Relaxed crystal structures

TmMn6Fe6 (Cm), relaxed in r2SCAN:
{"group": "Cm", "cell": {"a": 12.243, "b": 4.79, "c": 8.536, "beta": 133.99}, "sites": [["Tm", "2a", 0, 0, 0], ["Mn", "2a", 0.0167, 0, 0.3744], ["Mn", "2a", 0.0191, 0, 0.6642], ["Mn", "2a", 0.3672, 0, 0.3652], ["Mn", "2a", 0.5151, 0, 0.8023], ["Mn", "2a", 0.5159, 0, 0.2251], ["Mn", "2a", 0.6491, 0, 0.652], ["Fe", "2a", 0.2872, 0, 0.7931], ["Fe", "2a", 0.7392, 0, 0.2433], ["Fe", "4b", 0.2638, 0.2506, 0.0149], ["Fe", "4b", 0.2653, 0.2547, 0.5165]]}
